Relaxed structures: LaAuZnAs2

In LaAuZnAs2, one Zn atom in 9 was replaced by Ga, Cd or In. All runs used one cell of 45 atoms, in which the atoms and the lattice relaxed.

LaAuZnAs2 (P3m1), relaxed in HSEsol:
{"group": "P3m1", "cell": {"a": 4.288, "c": 6.899}, "sites": [["As", "1b", "1/3", "2/3", 0.7322], ["As", "1c", "2/3", "1/3", 0.2441], ["Au", "1b", "1/3", "2/3", 0.3323], ["La", "1a", 0, 0, 0.001], ["Zn", "1c", "2/3", "1/3", 0.615]]}

Ga substituting for Zn in LaAuZnAs2 (P3m1), 1 in 9, relaxed in r2SCAN:
{"group": "R3m", "cell": {"a": 13.081, "c": 20.864}, "sites": [["As", "3a", 0, 0, 0.138], ["As", "3a", 0, 0, 0.4721], ["As", "3a", 0, 0, 0.801], ["As", "9b", 0.2208, 0.4415, 0.3124], ["As", "9b", 0.2216, 0.1108, 0.9772], ["As", "9b", 0.222, 0.111, 0.3112], ["As", "18c", 0.0005, 0.3327, 0.1382], ["Au", "9b", 0.2208, 0.4416, 0.4514], ["Au", "9b", 0.2214, 0.1107, 0.4496], ["Au", "9b", 0.2222, 0.1111, 0.1138], ["Ga", "3a", 0, 0, 0.681], ["La", "9b", 0.1104, 0.5552, 0.5549], ["La", "9b", 0.1105, 0.221, 0.2216], ["La", "9b", 0.1111, 0.5555, 0.2225], ["Zn", "3a", 0, 0, 0.0152], ["Zn", "3a", 0, 0, 0.3496], ["Zn", "18c", 0.0006, 0.336, 0.6827]]}

Ga substituting for Zn in LaAuZnAs2 (P3m1), 1 in 9, relaxed in PBEsol:
{"group": "R3m", "cell": {"a": 12.961, "c": 20.46}, "sites": [["As", "3a", 0, 0, 0.1395], ["As", "3a", 0, 0, 0.4743], ["As", "3a", 0, 0, 0.8032], ["As", "9b", 0.2203, 0.4406, 0.3126], ["As", "9b", 0.2216, 0.1108, 0.9774], ["As", "9b", 0.222, 0.111, 0.3116], ["As", "18c", 0.0005, 0.3343, 0.8069], ["Au", "9b", 0.2207, 0.4415, 0.4488], ["Au", "9b", 0.2214, 0.1107, 0.4471], ["Au", "9b", 0.2221, 0.4443, 0.7788], ["Ga", "3a", 0, 0, 0.6803], ["La", "9b", 0.1105, 0.221, 0.2222], ["La", "9b", 0.1106, 0.5553, 0.5555], ["La", "9b", 0.1111, 0.2221, 0.5565], ["Zn", "3a", 0, 0, 0.0145], ["Zn", "3a", 0, 0, 0.349], ["Zn", "18c", 0.0007, 0.3359, 0.6821]]}

Ga substituting for Zn in LaAuZnAs2 (P3m1), 1 in 9, relaxed in HSE06:
{"group": "R3m", "cell": {"a": 13.059, "c": 20.861}, "sites": [["As", "3a", 0, 0, 0.1402], ["As", "3a", 0, 0, 0.4747], ["As", "3a", 0, 0, 0.8031], ["As", "9b", 0.2213, 0.4427, 0.3123], ["As", "9b", 0.2216, 0.1108, 0.9768], ["As", "9b", 0.2221, 0.1111, 0.311], ["As", "18c", 0.0005, 0.3327, 0.1405], ["Au", "9b", 0.2204, 0.4409, 0.4485], ["Au", "9b", 0.2213, 0.1107, 0.4471], ["Au", "9b", 0.2222, 0.1111, 0.1113], ["Ga", "3a", 0, 0, 0.6822], ["La", "9b", 0.1105, 0.221, 0.2213], ["La", "9b", 0.1108, 0.5554, 0.222], ["La", "9b", 0.1109, 0.5555, 0.5545], ["Zn", "3a", 0, 0, 0.016], ["Zn", "3a", 0, 0, 0.3506], ["Zn", "18c", 0.0008, 0.3358, 0.6836]]}

Ga substituting for Zn in LaAuZnAs2 (P3m1), 1 in 9, relaxed in HSEsol:
{"group": "R3m", "cell": {"a": 12.923, "c": 20.613}, "sites": [["As", "3a", 0, 0, 0.1404], ["As", "3a", 0, 0, 0.4749], ["As", "3a", 0, 0, 0.8028], ["As", "9b", 0.221, 0.4421, 0.3127], ["As", "9b", 0.2216, 0.1108, 0.9775], ["As", "9b", 0.2222, 0.1111, 0.3116], ["As", "18c", 0.0005, 0.3327, 0.1408], ["Au", "9b", 0.2203, 0.4406, 0.4479], ["Au", "9b", 0.2213, 0.1106, 0.446], ["Au", "9b", 0.2222, 0.1111, 0.1104], ["Ga", "3a", 0, 0, 0.6817], ["La", "9b", 0.1105, 0.221, 0.2215], ["La", "9b", 0.1109, 0.5555, 0.5547], ["La", "9b", 0.111, 0.5555, 0.2223], ["Zn", "3a", 0, 0, 0.0159], ["Zn", "3a", 0, 0, 0.3505], ["Zn", "18c", 0.0008, 0.3359, 0.6836]]}

Cd substituting for Zn in LaAuZnAs2 (P3m1), 1 in 9, relaxed in r2SCAN:
{"group": "R3m", "cell": {"a": 13.058, "c": 21.009}, "sites": [["As", "3a", 0, 0, 0.1353], ["As", "3a", 0, 0, 0.4713], ["As", "3a", 0, 0, 0.813], ["As", "9b", 0.2182, 0.4363, 0.3093], ["As", "9b", 0.2209, 0.1105, 0.311], ["As", "9b", 0.2217, 0.4435, 0.6446], ["As", "18c", 0.0007, 0.3337, 0.4704], ["Au", "9b", 0.2195, 0.1097, 0.7836], ["Au", "9b", 0.2219, 0.4437, 0.7827], ["Au", "9b", 0.2221, 0.1111, 0.4492], ["Cd", "3a", 0, 0, 0.6845], ["La", "9b", 0.1089, 0.5545, 0.5569], ["La", "9b", 0.1103, 0.2206, 0.2208], ["La", "9b", 0.1105, 0.5552, 0.2217], ["Zn", "3a", 0, 0, 0.0145], ["Zn", "3a", 0, 0, 0.3497], ["Zn", "18c", 0.002, 0.3349, 0.0159]]}

Cd substituting for Zn in LaAuZnAs2 (P3m1), 1 in 9, relaxed in PBEsol:
{"group": "R3m", "cell": {"a": 12.933, "c": 20.593}, "sites": [["As", "3a", 0, 0, 0.1373], ["As", "3a", 0, 0, 0.4736], ["As", "3a", 0, 0, 0.8146], ["As", "9b", 0.218, 0.436, 0.3102], ["As", "9b", 0.2209, 0.1105, 0.3115], ["As", "9b", 0.2218, 0.4437, 0.645], ["As", "18c", 0.0007, 0.3336, 0.4729], ["Au", "9b", 0.2196, 0.1098, 0.7805], ["Au", "9b", 0.2218, 0.4435, 0.7798], ["Au", "9b", 0.2221, 0.111, 0.4464], ["Cd", "3a", 0, 0, 0.684], ["La", "9b", 0.1088, 0.5544, 0.5571], ["La", "9b", 0.1102, 0.2204, 0.2212], ["La", "9b", 0.1108, 0.5554, 0.2224], ["Zn", "3a", 0, 0, 0.0137], ["Zn", "3a", 0, 0, 0.3494], ["Zn", "18c", 0.0021, 0.3343, 0.0157]]}

Cd substituting for Zn in LaAuZnAs2 (P3m1), 1 in 9, relaxed in HSE06:
{"group": "R3m", "cell": {"a": 13.026, "c": 20.991}, "sites": [["As", "3a", 0, 0, 0.1386], ["As", "3a", 0, 0, 0.4744], ["As", "3a", 0, 0, 0.8142], ["As", "9b", 0.2183, 0.4365, 0.3096], ["As", "9b", 0.2211, 0.1105, 0.311], ["As", "9b", 0.2218, 0.4436, 0.6445], ["As", "18c", 0.0004, 0.3335, 0.4735], ["Au", "9b", 0.2202, 0.1101, 0.7805], ["Au", "9b", 0.2218, 0.1109, 0.4452], ["Au", "9b", 0.2219, 0.4437, 0.7787], ["Cd", "3a", 0, 0, 0.685], ["La", "9b", 0.1091, 0.5546, 0.5562], ["La", "9b", 0.1104, 0.2208, 0.2203], ["La", "9b", 0.1109, 0.5554, 0.2214], ["Zn", "3a", 0, 0, 0.0158], ["Zn", "3a", 0, 0, 0.3509], ["Zn", "18c", 0.0019, 0.3346, 0.0173]]}

Cd substituting for Zn in LaAuZnAs2 (P3m1), 1 in 9, relaxed in HSEsol:
{"group": "R3m", "cell": {"a": 12.89, "c": 20.743}, "sites": [["As", "3a", 0, 0, 0.1387], ["As", "3a", 0, 0, 0.4746], ["As", "3a", 0, 0, 0.8143], ["As", "9b", 0.2182, 0.4363, 0.3103], ["As", "9b", 0.2211, 0.1106, 0.3114], ["As", "9b", 0.2219, 0.4438, 0.6448], ["As", "18c", 0.0005, 0.3335, 0.4738], ["Au", "9b", 0.2201, 0.11, 0.7792], ["Au", "9b", 0.2218, 0.4436, 0.7781], ["Au", "9b", 0.2219, 0.1109, 0.4447], ["Cd", "3a", 0, 0, 0.6848], ["La", "9b", 0.1092, 0.5546, 0.5563], ["La", "9b", 0.1104, 0.2207, 0.2206], ["La", "9b", 0.1108, 0.5554, 0.2217], ["Zn", "3a", 0, 0, 0.0157], ["Zn", "3a", 0, 0, 0.3509], ["Zn", "18c", 0.002, 0.3343, 0.0172]]}

In substituting for Zn in LaAuZnAs2 (P3m1), 1 in 9, relaxed in r2SCAN:
{"group": "R3m", "cell": {"a": 13.109, "c": 20.939}, "sites": [["As", "3a", 0, 0, 0.136], ["As", "3a", 0, 0, 0.472], ["As", "3a", 0, 0, 0.81], ["As", "9b", 0.2174, 0.4347, 0.3107], ["As", "9b", 0.2209, 0.1104, 0.3111], ["As", "9b", 0.2222, 0.4444, 0.644], ["As", "18c", 0.0005, 0.3338, 0.8042], ["Au", "9b", 0.2216, 0.1108, 0.4497], ["Au", "9b", 0.2217, 0.4434, 0.4523], ["Au", "9b", 0.222, 0.444, 0.7811], ["In", "3a", 0, 0, 0.683], ["La", "9b", 0.108, 0.554, 0.5565], ["La", "9b", 0.1099, 0.2198, 0.2203], ["La", "9b", 0.1103, 0.5552, 0.2214], ["Zn", "3a", 0, 0, 0.0141], ["Zn", "3a", 0, 0, 0.3497], ["Zn", "18c", 0.0035, 0.3335, 0.0159]]}

In substituting for Zn in LaAuZnAs2 (P3m1), 1 in 9, relaxed in PBEsol:
{"group": "R3m", "cell": {"a": 12.986, "c": 20.517}, "sites": [["As", "3a", 0, 0, 0.1374], ["As", "3a", 0, 0, 0.4743], ["As", "3a", 0, 0, 0.8128], ["As", "9b", 0.2167, 0.4334, 0.3113], ["As", "9b", 0.2207, 0.1103, 0.3115], ["As", "9b", 0.2222, 0.1111, 0.9776], ["As", "18c", 0, 0.3331, 0.1398], ["Au", "9b", 0.2216, 0.1108, 0.4472], ["Au", "9b", 0.2218, 0.4436, 0.7787], ["Au", "9b", 0.222, 0.4441, 0.4488], ["In", "3a", 0, 0, 0.6827], ["La", "9b", 0.1078, 0.5539, 0.5568], ["La", "9b", 0.1097, 0.2194, 0.2209], ["La", "9b", 0.1104, 0.5552, 0.2222], ["Zn", "3a", 0, 0, 0.013], ["Zn", "3a", 0, 0, 0.3493], ["Zn", "18c", 0.0003, 0.3372, 0.6821]]}

In substituting for Zn in LaAuZnAs2 (P3m1), 1 in 9, relaxed in HSE06:
{"group": "R3m", "cell": {"a": 13.091, "c": 20.915}, "sites": [["As", "3a", 0, 0, 0.1383], ["As", "3a", 0, 0, 0.4745], ["As", "3a", 0, 0, 0.8108], ["As", "9b", 0.2176, 0.4352, 0.3108], ["As", "9b", 0.221, 0.1105, 0.3109], ["As", "9b", 0.2222, 0.4444, 0.6437], ["As", "18c", 0.0001, 0.3329, 0.14], ["Au", "9b", 0.2214, 0.1107, 0.447], ["Au", "9b", 0.2215, 0.443, 0.4496], ["Au", "9b", 0.222, 0.4439, 0.7782], ["In", "3a", 0, 0, 0.6832], ["La", "9b", 0.1083, 0.5541, 0.5559], ["La", "9b", 0.1099, 0.2198, 0.2201], ["La", "9b", 0.1104, 0.5552, 0.2214], ["Zn", "3a", 0, 0, 0.0148], ["Zn", "3a", 0, 0, 0.3506], ["Zn", "18c", 0.0034, 0.3334, 0.0168]]}

In substituting for Zn in LaAuZnAs2 (P3m1), 1 in 9, relaxed in HSEsol:
{"group": "R3m", "cell": {"a": 12.95, "c": 20.654}, "sites": [["As", "3a", 0, 0, 0.1381], ["As", "3a", 0, 0, 0.4746], ["As", "3a", 0, 0, 0.811], ["As", "9b", 0.2172, 0.4343, 0.3115], ["As", "9b", 0.221, 0.1105, 0.3115], ["As", "9b", 0.2222, 0.4444, 0.6443], ["As", "18c", 0.0002, 0.333, 0.1401], ["Au", "9b", 0.2214, 0.1107, 0.4459], ["Au", "9b", 0.2216, 0.4433, 0.4485], ["Au", "9b", 0.2218, 0.4437, 0.7778], ["In", "3a", 0, 0, 0.6829], ["La", "9b", 0.1084, 0.5542, 0.5562], ["La", "9b", 0.1099, 0.2197, 0.2204], ["La", "9b", 0.1106, 0.5553, 0.2217], ["Zn", "3a", 0, 0, 0.0146], ["Zn", "3a", 0, 0, 0.3505], ["Zn", "18c", 0.0002, 0.3369, 0.6834]]}
